Relaxed structures from a DFT study of an O vacancy near the interface of SiO2 on Si(001) (model 2)

They can include metastable forms and reference structures, such as a clean host or a free molecule. Learned potentials proposed many of the starting structures, and made any amorphous part.

A reaction's end (H8O84Si167), relaxed in r2SCAN:
259
Lattice="12.1738 0 0 0 12.1738 0 0.0833 -0.0539 29.9199" pbc="T T T"
H 12.113 8.154 0.044
Si 9.051 6.95 0.229
Si 7.013 10.742 0.541
Si 4.088 5.253 0.668
O 7.836 7.929 0.69
Si 0.925 0.403 0.828
O 8.595 5.57 0.941
H 3.521 1.233 1.134
Si 10.046 3.002 1.099
O 3.867 6.806 1.064
Si 11.158 7.75 1.092
Si 4.908 1.762 1.225
Si 0.008 4.094 1.214
O 2.04 11.423 1.154
Si 10.901 11.637 1.266
O 2.985 9.103 1.894
Si 7.306 8.849 1.959
Si 6.144 0.054 2.215
Si 8.727 4.587 2.245
Si 1.126 2.337 2.297
Si 4.731 3.764 2.369
Si 3.539 7.652 2.422
Si 9.916 1.145 2.491
Si 12.051 6.064 2.463
Si 10.995 9.65 2.47
Si 2.511 10.566 2.465
Si 6.731 4.275 3.541
Si 5.583 8.004 3.52
Si 7.925 0.661 3.642
Si 9.033 9.19 3.629
Si 4.352 11.499 3.622
Si 2.952 3.007 3.681
Si 1.792 6.676 3.706
Si 10.273 5.458 3.827
Si 0.635 10.223 3.836
Si 11.645 1.814 3.879
Si 6.129 6.13 4.905
Si 3.677 1.168 4.98
Si 7.306 2.48 4.995
Si 4.938 9.719 5.026
Si 8.494 10.996 5.025
Si 2.393 4.84 5.055
Si 9.641 7.351 5.051
Si 0.05 12.109 5.135
Si 10.974 3.658 5.164
Si 1.224 8.43 5.174
Si 4.291 5.483 6.315
Si 1.896 0.566 6.424
Si 5.487 1.834 6.356
Si 9.113 3.037 6.429
Si 7.859 6.707 6.41
Si 11.504 7.889 6.441
Si 3.105 9.096 6.412
Si 6.707 10.363 6.412
Si 10.337 11.544 6.411
Si 0.62 4.274 6.492
Si 6.1 0.018 7.744
Si 4.886 3.664 7.723
Si 9.743 1.2 7.767
Si 1.257 2.404 7.777
Si 8.505 4.877 7.769
Si 12.15 6.093 7.827
Si 3.686 7.275 7.754
Si 7.286 8.535 7.775
Si 10.942 9.732 7.788
Si 2.487 10.924 7.782
Si 7.926 0.592 9.116
Si 11.591 1.784 9.123
Si 3.073 3.045 9.124
Si 6.694 4.253 9.131
Si 1.842 6.719 9.133
Si 5.473 7.921 9.139
Si 9.114 9.126 9.135
Si 0.626 10.335 9.122
Si 4.298 11.58 9.127
Si 10.323 5.466 9.158
Si 3.677 1.213 10.501
Si 7.297 2.397 10.475
Si 10.95 3.606 10.467
Si 2.455 4.88 10.471
Si 6.112 6.103 10.482
Si 9.733 7.32 10.498
Si 1.232 8.54 10.519
Si 4.881 9.765 10.493
Si 8.537 10.958 10.497
Si 0.033 12.14 10.514
Si 9.129 2.963 11.821
Si 0.605 4.26 11.792
Si 4.294 5.488 11.83
Si 6.705 10.382 11.844
Si 1.868 0.578 11.881
Si 5.494 1.803 11.878
Si 7.922 6.728 11.863
Si 11.549 7.937 11.865
Si 3.057 9.201 11.87
Si 10.378 11.516 11.875
Si 1.247 2.454 13.14
Si 8.517 4.821 13.108
Si 12.121 6.068 13.148
Si 3.701 7.349 13.139
Si 9.736 1.145 13.222
Si 4.928 3.667 13.199
Si 7.365 8.612 13.211
Si 10.993 9.731 13.321
Si 6.048 12.14 13.272
Si 2.451 10.961 13.355
Si 1.81 6.756 14.371
Si 11.611 1.821 14.476
Si 3.076 3.068 14.488
Si 10.282 5.398 14.5
Si 5.53 7.984 14.504
Si 7.894 0.518 14.598
Si 6.78 4.241 14.564
Si 9.147 9.17 14.696
Si 0.617 10.357 14.758
Si 4.282 11.537 14.767
Si 2.529 5.002 15.688
Si 6.378 6.221 15.785
Si 7.505 2.419 15.897
Si 10.95 3.577 15.859
Si 9.417 7.12 15.857
Si 12.167 0.143 16.007
Si 3.664 1.341 15.963
Si 1.176 8.364 15.964
Si 4.878 9.592 16.125
Si 8.506 10.984 16.151
O 7.875 6.692 16.437
Si 0.603 4.52 16.977
Si 4.239 6.067 16.978
Si 11.494 7.326 17.115
Si 10.127 0.262 17.231
Si 5.602 2.017 17.159
Si 1.79 0.923 17.343
Si 3.226 8.242 17.287
Si 9.396 2.577 17.382
O 12.121 5.899 17.637
Si 6.76 9.992 17.563
O 5.519 3.44 18.032
H 2.18 11.973 18.232
O 5.862 0.866 18.264
H 6.98 4.122 18.431
Si 1.526 3.029 18.5
O 11.319 8.211 18.462
Si 4.34 4.435 18.62
O 7.806 4.571 18.774
O 3.059 3.493 18.851
O 3.034 8.504 18.905
Si 5.97 11.634 19.037
H 7.543 5.425 19.169
O 9.773 10.184 19.29
O 8.863 7.823 19.436
Si 7.317 8.405 19.352
Si 10.43 11.666 19.397
O 6.361 7.057 19.495
Si 10.248 8.678 19.556
O 4.494 11.309 19.637
Si 8.868 3.359 19.849
O 0.777 3.12 19.93
O 11.998 11.593 19.863
O 4.888 4.954 20.053
O 7.837 2.132 20.156
O 7.001 11.822 20.279
O 10.387 2.959 20.352
Si 2.965 8.308 20.512
O 9.587 0.213 20.583
H 7.06 9.19 20.583
Si 5.432 6.35 20.663
O 2.27 0.03 20.771
Si 8.069 0.699 20.886
O 1.489 7.802 20.943
O 11.044 8.671 20.95
Si 11.833 2.813 21.044
O 4.165 7.305 21.004
Si 3.59 11.265 20.974
O 8.502 4.433 21.11
Si 0.686 12.119 21.143
O 3.166 9.73 21.234
O 12.201 1.341 21.61
Si 0.062 7.888 21.716
O 11.677 6.381 21.82
O 6.401 5.917 21.888
O 4.484 11.727 22.226
H 7.903 0.773 22.339
O 11.944 3.809 22.297
Si 7.453 4.724 22.309
O 0.627 11.07 22.346
O 6.65 3.361 22.708
Si 11.911 5.268 22.954
O 0.189 8.647 23.151
Si 12.227 10.212 23.567
O 4.987 1.567 23.737
O 8.221 5.201 23.66
O 1.135 5.647 23.654
Si 4.578 0.012 23.766
O 10.694 10.686 23.799
Si 6.146 2.628 24.067
O 10.789 5.39 24.095
O 3.131 11.941 24.449
O 5.689 11.376 24.599
O 9.589 3.173 24.742
Si 9.424 4.788 24.669
O 7.354 1.849 24.831
O 8.187 10.65 24.77
O 5.568 6.357 24.926
O 0.957 10.492 24.89
O 5.508 3.748 25.031
O 3.218 5.175 24.99
O 6.322 8.866 24.95
Si 9.714 11.08 25.025
O 9.685 0.525 25.214
Si 1.629 5.347 25.151
Si 6.708 10.385 25.342
Si 8.861 1.907 25.436
Si 4.733 5.08 25.465
Si 2.384 10.978 25.502
O 0.953 3.936 25.615
Si 6.03 7.584 25.87
O 3.318 9.706 25.865
O 9.203 5.421 26.14
O 1.247 6.593 26.128
O 10.274 10.174 26.239
O 2.912 2.429 26.53
O 7.354 7.208 26.715
O 0.446 1.52 26.821
Si 1.376 2.872 26.767
O 4.843 7.891 26.922
O 2.152 11.726 26.913
O 8.789 2.213 27.019
O 6.639 10.537 26.973
O 4.725 5.136 27.084
H 3.62 2.596 27.161
Si 8.253 6.005 27.305
Si 3.713 8.978 27.268
Si 1.064 7.398 27.53
O 11.989 8.471 27.463
Si 11.11 9.849 27.571
Si 0.893 0.2 27.684
O 7.287 4.788 27.788
O 2.397 8.265 27.877
O 12.001 11.174 27.86
O 5.402 2.898 28.076
Si 5.744 4.491 28.144
O 1.162 3.645 28.155
O 5.46 0.276 28.275
O 4.392 10.025 28.318
Si 5.802 10.85 28.356
O 9.284 0.136 28.499
Si 8.869 1.703 28.533
O 9.117 6.6 28.543
O 0.891 6.244 28.674
O 9.996 9.764 28.773
Si 5.841 1.658 29.039
O 1.256 0.727 29.175
O 7.438 1.793 29.272
Si 1.29 4.772 29.283
O 9.853 2.636 29.411
O 5.455 5.121 29.594
Si 9.385 11.078 29.588
O 2.852 4.738 29.766

A reaction's end (H8O84Si167), relaxed in r2SCAN:
259
Lattice="12.1738 0 0 0 12.1738 0 0.0833 -0.0539 29.9199" pbc="T T T"
H 12.094 8.167 0.037
Si 9.03 6.957 0.24
Si 6.995 10.745 0.55
Si 4.105 5.257 0.695
O 7.815 7.924 0.716
Si 0.934 0.404 0.824
O 8.598 5.564 0.937
Si 10.047 2.997 1.085
O 3.912 6.82 1.06
Si 11.149 7.748 1.086
O 2.049 11.422 1.142
H 3.516 1.23 1.159
Si 4.901 1.764 1.229
Si 0.01 4.077 1.211
Si 10.903 11.637 1.248
O 3.003 9.107 1.88
Si 7.301 8.859 1.976
Si 6.147 0.063 2.215
Si 8.736 4.58 2.239
Si 1.136 2.332 2.295
Si 4.738 3.76 2.382
Si 12.058 6.059 2.444
Si 3.556 7.659 2.414
Si 9.927 1.143 2.479
Si 11.001 9.652 2.455
Si 2.522 10.566 2.453
Si 6.745 4.27 3.535
Si 5.592 8.008 3.523
Si 7.939 0.661 3.63
Si 9.046 9.193 3.62
Si 4.362 11.5 3.613
Si 2.96 3.002 3.68
Si 1.805 6.671 3.681
Si 10.286 5.454 3.813
Si 0.645 10.22 3.817
Si 11.654 1.81 3.869
Si 6.148 6.127 4.891
Si 3.695 1.166 4.969
Si 7.329 2.479 4.983
Si 2.408 4.842 5.039
Si 9.659 7.349 5.031
Si 4.955 9.725 5.016
Si 8.517 10.998 5.009
Si 10.992 3.657 5.15
Si 1.241 8.426 5.148
Si 0.07 12.106 5.117
Si 5.511 1.829 6.336
Si 4.312 5.479 6.292
Si 1.917 0.564 6.404
Si 9.136 3.033 6.415
Si 7.881 6.7 6.39
Si 11.525 7.884 6.414
Si 3.122 9.094 6.386
Si 6.735 10.359 6.389
Si 10.362 11.541 6.391
Si 0.64 4.273 6.474
Si 6.139 0.012 7.714
Si 9.776 1.195 7.746
Si 4.916 3.662 7.696
Si 8.531 4.875 7.749
Si 3.711 7.275 7.723
Si 7.313 8.529 7.746
Si 1.285 2.403 7.754
Si 12.173 6.093 7.802
Si 10.971 9.727 7.759
Si 2.516 10.921 7.752
Si 7.961 0.582 9.089
Si 11.624 1.779 9.098
Si 3.109 3.04 9.092
Si 6.722 4.248 9.106
Si 10.352 5.464 9.135
Si 1.87 6.72 9.097
Si 5.501 7.915 9.104
Si 9.144 9.115 9.098
Si 0.659 10.334 9.086
Si 4.342 11.563 9.083
Si 3.734 1.196 10.442
Si 7.339 2.389 10.439
Si 10.989 3.604 10.436
Si 2.495 4.885 10.427
Si 6.14 6.104 10.449
Si 9.769 7.321 10.468
Si 1.276 8.545 10.478
Si 4.92 9.755 10.459
Si 8.569 10.94 10.461
Si 0.07 12.131 10.482
Si 0.655 4.257 11.743
Si 1.941 0.544 11.812
Si 5.537 1.788 11.832
Si 9.169 2.959 11.785
Si 4.323 5.494 11.796
Si 7.951 6.734 11.823
Si 11.598 7.95 11.816
Si 3.102 9.186 11.837
Si 6.742 10.364 11.813
Si 10.409 11.492 11.833
Si 1.351 2.43 13.037
Si 4.97 3.662 13.133
Si 8.555 4.83 13.053
Si 12.192 6.087 13.08
Si 3.746 7.349 13.128
Si 9.769 1.124 13.167
Si 7.399 8.601 13.195
Si 6.082 12.124 13.228
Si 11.034 9.723 13.297
Si 2.5 10.941 13.317
Si 11.728 1.741 14.316
Si 3.14 3.051 14.435
Si 10.344 5.44 14.394
Si 1.856 6.747 14.356
Si 6.802 4.269 14.492
Si 5.573 7.981 14.507
Si 7.914 0.517 14.555
Si 9.186 9.159 14.673
Si 0.673 10.333 14.726
Si 4.325 11.516 14.733
Si 11.122 3.566 15.564
Si 2.62 4.985 15.645
Si 7.473 2.448 15.813
Si 6.415 6.206 15.784
Si 9.464 7.104 15.835
Si 0.084 0.138 15.946
Si 3.718 1.324 15.912
Si 1.207 8.345 15.961
Si 4.921 9.596 16.128
Si 8.543 10.987 16.113
O 7.933 6.643 16.404
Si 9.545 2.548 16.932
Si 0.683 4.44 16.857
Si 4.287 6.045 16.996
Si 10.202 0.257 17.135
Si 5.613 2.026 17.146
Si 11.535 7.246 17.106
Si 1.869 0.92 17.324
Si 3.26 8.231 17.277
O 12.161 5.79 17.498
Si 6.811 10.017 17.567
O 5.395 3.347 18.101
O 5.96 0.852 18.195
H 9.638 3.293 18.195
H 2.262 11.952 18.191
Si 1.513 3.017 18.483
O 11.383 7.928 18.567
Si 4.326 4.434 18.678
O 3.02 8.511 18.885
O 2.947 3.637 19.003
O 10.033 10.124 18.985
Si 6.058 11.675 19.053
Si 10.556 11.631 19.291
H 6.949 3.091 19.415
O 8.866 7.879 19.447
Si 7.328 8.457 19.368
O 7.87 2.815 19.492
O 6.286 7.204 19.543
Si 10.303 8.632 19.511
O 4.573 11.374 19.653
O 0.531 3.023 19.774
O 12.116 11.66 19.794
O 4.971 4.964 20.075
O 7.055 11.953 20.295
O 9.675 -0.023 20.542
Si 2.943 8.326 20.494
O 10.251 2.804 20.599
H 7.135 9.304 20.574
Si 5.414 6.404 20.669
O 2.336 0.037 20.819
Si 8.667 2.926 20.891
O 1.449 7.897 20.941
O 4.072 7.261 20.995
O 11.012 8.747 20.95
Si 3.663 11.276 20.982
Si 11.794 2.758 21.071
Si 0.743 12.116 21.142
O 3.233 9.74 21.202
Si 8.257 0.124 21.314
O 8.361 4.353 21.59
O 0.108 1.333 21.664
Si 12.195 7.935 21.707
O 8.213 1.67 21.832
O 11.658 6.417 21.775
O 6.336 6.076 21.97
O 11.992 3.846 22.233
O 4.556 11.708 22.25
O 0.602 11.028 22.307
H 8.172 11.407 22.465
Si 7.207 4.861 22.61
O 6.274 3.57 22.908
Si 11.829 5.291 22.908
O 0.116 8.647 23.167
Si 12.181 10.22 23.558
O 0.995 5.679 23.711
Si 4.56 -0.024 23.798
O 4.865 1.552 23.824
O 10.656 10.729 23.792
O 10.598 5.383 23.937
O 7.966 5.295 23.976
Si 5.955 2.659 24.21
O 3.1 11.848 24.419
O 5.691 11.382 24.647
O 9.484 3.195 24.732
Si 9.331 4.813 24.726
O 8.169 10.555 24.835
O 7.237 1.905 24.863
O 0.905 10.486 24.886
O 5.431 6.319 24.987
O 6.234 8.841 24.95
Si 9.674 11.086 25.031
O 3.079 5.174 25.083
O 9.558 0.533 25.175
Si 1.489 5.358 25.199
O 5.309 3.682 25.27
Si 8.76 1.925 25.427
Si 6.671 10.339 25.375
Si 2.334 10.944 25.506
Si 4.582 5.075 25.59
O 0.799 3.948 25.652
Si 5.971 7.557 25.881
O 3.255 9.673 25.906
O 9.284 5.418 26.227
O 1.129 6.61 26.168
O 10.303 10.229 26.244
O 2.816 2.414 26.425
O 7.342 7.182 26.649
Si 1.302 2.871 26.762
O 0.368 1.525 26.862
O 2.105 11.744 26.888
O 8.743 2.216 27.015
H 3.543 2.544 27.043
O 4.836 7.904 26.981
O 6.597 10.485 27.004
O 4.614 5.184 27.205
Si 8.234 6.008 27.308
Si 3.679 8.969 27.312
O 11.957 8.487 27.511
Si 1.017 7.401 27.579
Si 11.089 9.868 27.596
Si 0.867 0.207 27.7
O 7.234 4.799 27.746
O 2.37 8.24 27.919
O 11.992 11.176 27.924
O 5.369 2.9 28.082
O 1.224 3.645 28.162
Si 5.706 4.493 28.168
O 5.453 0.272 28.273
O 4.341 10.04 28.349
Si 5.767 10.841 28.38
O 9.254 0.144 28.498
Si 8.841 1.712 28.529
O 9.056 6.63 28.555
O 0.866 6.233 28.71
O 9.949 9.774 28.768
Si 5.819 1.661 29.038
O 1.277 0.739 29.176
O 7.415 1.809 29.278
Si 1.304 4.765 29.302
O 9.839 2.642 29.398
O 5.489 5.089 29.645
Si 9.356 11.09 29.591
O 2.858 4.758 29.804

A reaction's end (H8O84Si167), relaxed in r2SCAN:
259
Lattice="12.1738 0 0 0 12.1738 0 0.0833 -0.0539 29.9199" pbc="T T T"
H 12.131 8.173 0.054
Si 9.066 6.943 0.198
Si 7.023 10.744 0.547
Si 4.095 5.253 0.668
O 7.856 7.934 0.659
Si 0.926 0.407 0.828
O 8.601 5.576 0.932
H 3.523 1.232 1.138
Si 10.049 3.006 1.093
O 3.869 6.806 1.065
Si 11.164 7.752 1.085
Si 4.91 1.76 1.229
Si 0.012 4.095 1.216
O 2.041 11.425 1.152
Si 10.903 11.641 1.268
Si 7.319 8.837 1.941
O 2.987 9.105 1.894
Si 6.146 0.053 2.221
Si 8.73 4.593 2.237
Si 1.128 2.338 2.302
Si 4.733 3.764 2.372
Si 3.541 7.654 2.422
Si 9.916 1.151 2.489
Si 12.053 6.067 2.462
Si 10.994 9.65 2.468
Si 2.512 10.568 2.464
Si 6.734 4.278 3.541
Si 5.589 8.003 3.514
Si 7.927 0.663 3.645
Si 9.033 9.187 3.626
Si 4.352 11.501 3.626
Si 2.954 3.01 3.685
Si 1.794 6.678 3.708
Si 10.273 5.461 3.825
Si 0.634 10.224 3.835
Si 11.644 1.816 3.881
Si 6.129 6.131 4.907
Si 3.677 1.17 4.985
Si 7.307 2.483 4.998
Si 4.941 9.718 5.026
Si 8.493 10.995 5.025
Si 2.392 4.844 5.059
Si 9.641 7.352 5.054
Si 0.048 12.111 5.137
Si 10.972 3.661 5.166
Si 1.223 8.433 5.177
Si 4.291 5.486 6.321
Si 1.894 0.569 6.428
Si 5.487 1.838 6.361
Si 9.112 3.041 6.434
Si 7.857 6.709 6.414
Si 11.503 7.892 6.444
Si 3.105 9.098 6.414
Si 6.705 10.366 6.416
Si 10.335 11.544 6.414
Si 0.618 4.277 6.496
Si 4.884 3.667 7.731
Si 6.098 0.021 7.751
Si 9.741 1.201 7.772
Si 1.253 2.406 7.784
Si 8.502 4.88 7.775
Si 12.147 6.095 7.832
Si 3.684 7.279 7.761
Si 7.282 8.538 7.781
Si 10.94 9.734 7.794
Si 2.486 10.926 7.787
Si 7.923 0.596 9.124
Si 11.587 1.786 9.131
Si 3.07 3.046 9.133
Si 6.691 4.258 9.139
Si 1.839 6.721 9.139
Si 5.469 7.928 9.149
Si 9.111 9.128 9.14
Si 0.625 10.338 9.129
Si 4.294 11.585 9.136
Si 10.32 5.47 9.166
Si 3.67 1.216 10.515
Si 7.293 2.401 10.483
Si 10.945 3.61 10.475
Si 2.451 4.883 10.479
Si 6.108 6.11 10.492
Si 9.728 7.324 10.507
Si 1.23 8.542 10.525
Si 4.877 9.773 10.507
Si 8.533 10.959 10.504
Si 0.028 12.143 10.524
Si 9.123 2.97 11.832
Si 0.601 4.262 11.801
Si 4.289 5.493 11.839
Si 1.859 0.579 11.899
Si 5.49 1.806 11.889
Si 7.917 6.737 11.876
Si 11.546 7.944 11.873
Si 3.05 9.204 11.882
Si 6.703 10.389 11.859
Si 10.371 11.516 11.885
Si 8.506 4.829 13.12
Si 9.722 1.146 13.229
Si 1.236 2.458 13.159
Si 4.921 3.671 13.207
Si 12.122 6.074 13.152
Si 3.706 7.355 13.152
Si 7.36 8.621 13.231
Si 10.988 9.734 13.337
Si 6.046 12.146 13.29
Si 2.439 10.958 13.375
Si 1.812 6.76 14.375
Si 11.592 1.816 14.486
Si 3.073 3.064 14.502
Si 10.278 5.415 14.501
Si 5.533 7.984 14.529
Si 7.888 0.539 14.622
Si 6.766 4.255 14.578
Si 9.142 9.191 14.717
Si 0.599 10.364 14.79
Si 4.278 11.524 14.775
Si 2.545 5.014 15.694
Si 6.373 6.219 15.82
Si 7.461 2.439 15.924
Si 10.926 3.582 15.851
Si 9.411 7.133 15.867
Si 12.145 0.162 16.046
Si 3.664 1.322 15.961
Si 1.19 8.361 15.983
Si 4.885 9.592 16.149
Si 8.508 11.011 16.179
O 7.885 6.673 16.461
Si 0.613 4.483 16.937
Si 4.241 6.059 17.019
Si 11.505 7.314 17.114
Si 5.572 2.003 17.191
Si 10.101 0.315 17.288
Si 3.236 8.238 17.317
Si 1.804 0.92 17.353
Si 9.339 2.644 17.401
O 12.056 5.832 17.632
Si 6.783 9.985 17.578
O 5.409 3.383 18.046
H 2.189 11.967 18.241
O 5.862 0.828 18.259
Si 1.51 3.02 18.499
O 11.363 8.091 18.534
Si 4.329 4.419 18.661
H 10.696 5.232 18.726
O 3.011 8.512 18.927
O 2.975 3.581 18.956
Si 5.999 11.616 19.058
O 9.869 10.154 19.192
O 9.965 5.077 19.357
Si 7.336 8.408 19.371
Si 10.465 11.654 19.425
H 9.46 5.899 19.496
O 6.3 7.15 19.527
O 8.892 7.793 19.452
Si 10.282 8.66 19.569
O 4.531 11.263 19.659
O 0.615 3.051 19.845
Si 9.031 3.345 19.858
O 12.039 11.625 19.877
O 7.992 2.058 20.057
O 4.897 4.954 20.073
O 7.022 11.819 20.299
Si 2.951 8.3 20.535
H 7.181 9.233 20.591
O 9.615 0.068 20.671
O 10.345 2.819 20.678
Si 5.416 6.361 20.662
O 2.32 -0.001 20.79
O 8.196 4.426 20.828
Si 8.122 0.681 20.886
O 4.114 7.268 21.021
O 1.462 7.831 20.963
O 11.025 8.684 20.988
Si 3.635 11.232 20.999
Si 11.88 2.761 21.137
Si 0.743 12.091 21.171
O 3.194 9.707 21.271
O 0.158 1.319 21.708
Si 12.221 7.893 21.749
O 11.674 6.378 21.834
O 6.352 5.944 21.92
Si 7.372 4.693 22.199
O 4.529 11.702 22.249
H 7.922 0.822 22.331
O 12.118 3.823 22.314
O 0.654 11.003 22.337
O 6.599 3.337 22.672
Si 11.964 5.275 22.968
O 0.159 8.627 23.197
O 8.306 5.117 23.466
Si 12.227 10.202 23.584
O 1.157 5.725 23.682
Si 4.584 0.005 23.785
O 4.963 1.565 23.758
O 10.703 10.708 23.799
Si 6.133 2.622 24.052
O 10.821 5.343 24.092
O 3.127 11.924 24.444
Si 9.418 4.763 24.593
O 5.692 11.393 24.645
O 9.59 3.156 24.738
O 7.351 1.848 24.808
O 8.191 10.644 24.769
O 5.62 6.355 24.949
O 0.952 10.494 24.906
O 5.528 3.755 25.023
O 3.249 5.204 24.98
O 6.315 8.877 24.968
Si 9.716 11.08 25.027
O 9.677 0.522 25.231
Si 1.664 5.38 25.165
Si 8.849 1.902 25.434
Si 6.718 10.39 25.36
Si 4.758 5.086 25.466
Si 2.381 10.977 25.512
O 0.989 3.961 25.608
Si 6.034 7.597 25.892
O 3.31 9.704 25.884
O 9.114 5.444 26.033
O 1.288 6.61 26.162
O 10.28 10.165 26.234
O 2.927 2.439 26.541
O 0.459 1.54 26.815
Si 1.392 2.891 26.763
O 7.349 7.247 26.763
O 4.826 7.884 26.927
O 2.156 11.74 26.916
O 8.764 2.214 27.017
O 6.668 10.536 26.992
O 4.729 5.128 27.085
H 3.637 2.614 27.169
Si 8.249 6.009 27.275
Si 3.714 8.984 27.286
O 12.002 8.483 27.474
Si 1.078 7.413 27.559
Si 11.117 9.859 27.569
Si 0.895 0.218 27.681
O 7.292 4.793 27.776
O 11.998 11.194 27.848
O 2.403 8.286 27.921
O 5.413 2.898 28.081
O 1.162 3.665 28.148
Si 5.752 4.492 28.144
O 5.476 0.278 28.279
O 4.41 10.03 28.325
Si 5.82 10.853 28.366
O 9.284 0.142 28.498
Si 8.867 1.709 28.532
O 9.149 6.566 28.512
O 0.895 6.256 28.697
O 10.004 9.773 28.771
Si 5.849 1.66 29.046
O 1.253 0.737 29.177
O 7.445 1.799 29.289
Si 1.296 4.778 29.289
O 9.86 2.642 29.403
O 5.464 5.123 29.595
Si 9.39 11.084 29.588
O 2.86 4.736 29.765
